Relaxed surfaces of AlRh2W7 (P4/mmm)

Miller indices refer to the conventional cell with roughly a = 3.1 Å, c = 15.5 Å. A slab's termination, or an adsorbate's site, needn't be the most stable one. Unless it was free, the lattice is the bulk crystal's, which may come from another functional.

A (001) slab (2 Al, 4 Rh and 14 W atoms), relaxed in r2SCAN:
20
Lattice="3.1558 0 0 0 6.3116 0 0 0 30.1083" pbc="T T F"
Al 0 0 7.538
Rh 1.578 1.504 8.829
Rh 1.578 4.807 8.829
W 0 3.156 10.27
W 0 0 10.39
W 1.578 1.594 11.88
W 1.578 4.718 11.88
W 0 0 13.474
W 0 3.156 13.467
W 1.578 1.578 15.054
W 1.578 4.734 15.054
W 0 0 16.642
W 0 3.156 16.634
W 1.578 1.562 18.228
W 1.578 4.75 18.228
W 0 3.156 19.718
W 0 0 19.838
Rh 1.578 1.651 21.279
Rh 1.578 4.66 21.279
Al 0 3.156 22.57

A (001) slab with Al2Rh2 beyond the crystal's formula (4 Al, 6 Rh and 14 W atoms), relaxed in r2SCAN:
24
Lattice="3.1558 0 0 0 6.3116 0 0 0 32.9356" pbc="T T F"
Rh 1.578 4.734 7.577
Al 0 3.206 8.748
Al 0 6.261 8.748
Rh 1.578 1.578 10.048
Rh 1.578 4.734 10.291
W 0 0.035 11.769
W 0 3.121 11.769
W 1.578 1.578 13.301
W 1.578 4.734 13.293
W 0 3.159 14.883
W 0 6.309 14.883
W 1.578 1.578 16.472
W 1.578 4.734 16.463
W 0 0.003 18.052
W 0 3.153 18.052
W 1.578 1.578 19.642
W 1.578 4.734 19.635
W 0 3.19 21.166
W 0 6.277 21.166
Rh 1.578 1.578 22.645
Rh 1.578 4.734 22.887
Al 0 0.05 24.187
Al 0 3.105 24.187
Rh 1.578 1.578 25.358

A (001) slab with AlRh2 beyond the crystal's formula (2 Al, 4 Rh and 7 W atoms), relaxed in r2SCAN:
13
Lattice="3.1558 0 0 0 3.1558 0 0 0 32.9356" pbc="T T F"
Rh 1.578 1.578 7.541
Al 0 0 8.636
Rh 1.578 1.578 10.242
W 0 0 11.756
W 1.578 1.578 13.297
W 0 0 14.882
W 1.578 1.578 16.468
W 0 0 18.054
W 1.578 1.578 19.639
W 0 0 21.18
Rh 1.578 1.578 22.694
Al 0 0 24.299
Rh 1.578 1.578 25.395
